Relaxed surfaces of Co2SbTe (P-6m2)

Miller indices refer to the conventional cell with roughly a = 3.9 Å, c = 5.2 Å. A slab's termination, or an adsorbate's site, needn't be the most stable one. Unless it was free, the lattice is the bulk crystal's, which may come from another functional.

A (11-23) slab with CO2H added as an adsorbate (1 C, 28 Co, 1 H, 2 O, 14 Sb and 14 Te atoms), relaxed in RPBE with the first 29 atoms held:
60
Lattice="6.7992 0 0 0 15.8075 0 0 0 23.4451" pbc="T T F"
Sb 2.215 14.957 5.879
Te 4.228 10.67 6.213
Te 1.23 3.012 6.488
Co 3.66 13.046 6.665
Sb 2.454 6.321 6.821
Co 0.336 0.624 6.913
Sb 5.761 14.27 7.151
Co 3.016 8.694 7.266
Te 4.614 1.665 7.594
Co 6.056 11.777 7.575
Co 3.348 3.888 7.651
Te 0.846 9.724 7.828
Co 3.405 15.228 8.152
Co 1.087 4.86 8.27
Sb 5.475 5.028 8.335
Co 0.159 7.315 8.293
Sb 2.144 12.883 8.566
Co 6.768 2.55 8.788
Co 3.428 10.712 8.755
Te 4.554 8.159 9.139
Te 1.147 0.287 9.179
Co 3.294 5.877 9.427
Co 6.767 13.779 9.504
Co 3.396 1.178 9.969
Sb 2.306 3.456 9.985
Sb 5.578 11.464 9.972
Co 6.741 9.141 10.267
Te 1.116 6.738 10.473
Te 4.486 14.642 10.473
Co 6.771 4.34 10.676
Sb 2.287 10.014 10.944
Co 3.381 12.288 10.983
Sb 5.645 2.025 11.105
Co 3.31 7.618 11.476
Co 6.731 15.473 11.467
Te 4.552 5.305 11.739
Te 1.111 13.197 11.802
Co 3.425 2.777 12.128
Co 0.004 10.886 12.137
Sb 2.201 0.576 12.373
Co 0 6.202 12.586
Sb 5.448 8.486 12.625
Co 1.077 8.537 12.652
Co 3.37 14.085 12.764
Te 0.99 3.925 13.115
Co 3.293 9.565 13.282
Te 4.544 11.785 13.344
Co 6.76 1.511 13.389
Co 3.279 4.678 13.742
Sb 5.633 15.011 13.82
Sb 2.481 7.043 14.028
Co 0.119 12.759 13.995
Te 1.164 10.387 14.446
Te 4.489 2.502 14.462
Co 3.268 0.21 14.569
Sb 2.193 13.78 15.067
O 0.774 1.446 15.287
C 1.896 0.973 15.633
O 2.172 1.053 16.974
H 1.398 1.479 17.404

A (11-23) slab (28 Co, 14 Sb and 14 Te atoms), relaxed in RPBE with the first 29 atoms held:
56
Lattice="6.7992 0 0 0 15.8075 0 0 0 23.4451" pbc="T T F"
Sb 2.215 14.957 5.879
Te 4.228 10.67 6.213
Te 1.23 3.012 6.488
Co 3.66 13.046 6.665
Sb 2.454 6.321 6.821
Co 0.336 0.624 6.913
Sb 5.761 14.27 7.151
Co 3.016 8.694 7.266
Te 4.614 1.665 7.594
Co 6.056 11.777 7.575
Co 3.348 3.888 7.651
Te 0.846 9.724 7.828
Co 3.405 15.228 8.152
Co 1.087 4.86 8.27
Sb 5.475 5.028 8.335
Co 0.159 7.315 8.293
Sb 2.144 12.883 8.566
Co 6.768 2.55 8.788
Co 3.428 10.712 8.755
Te 4.554 8.159 9.139
Te 1.147 0.287 9.179
Co 3.294 5.877 9.427
Co 6.767 13.779 9.504
Co 3.396 1.178 9.969
Sb 2.306 3.456 9.985
Sb 5.578 11.464 9.972
Co 6.741 9.141 10.267
Te 1.116 6.738 10.473
Te 4.486 14.642 10.473
Co 6.74 4.335 10.676
Sb 5.578 2.012 10.972
Sb 2.308 10.019 10.96
Co 3.396 12.298 10.976
Co 6.765 15.506 11.442
Co 3.298 7.599 11.513
Te 4.553 5.314 11.807
Te 1.146 13.188 11.767
Co 3.428 2.761 12.189
Co 6.768 10.924 12.157
Sb 2.151 0.585 12.372
Sb 5.476 8.441 12.612
Co 0.171 6.153 12.657
Co 1.088 8.613 12.667
Co 3.407 14.052 12.794
Te 0.834 3.74 13.117
Co 3.349 9.585 13.294
Co 6.03 1.701 13.373
Te 4.614 11.808 13.352
Co 2.997 4.782 13.668
Sb 5.763 15.014 13.799
Co 0.337 12.848 14.033
Sb 2.451 7.155 14.126
Co 3.656 0.425 14.281
Te 1.227 10.46 14.455
Te 4.205 2.807 14.734
Sb 2.215 14.321 15.068
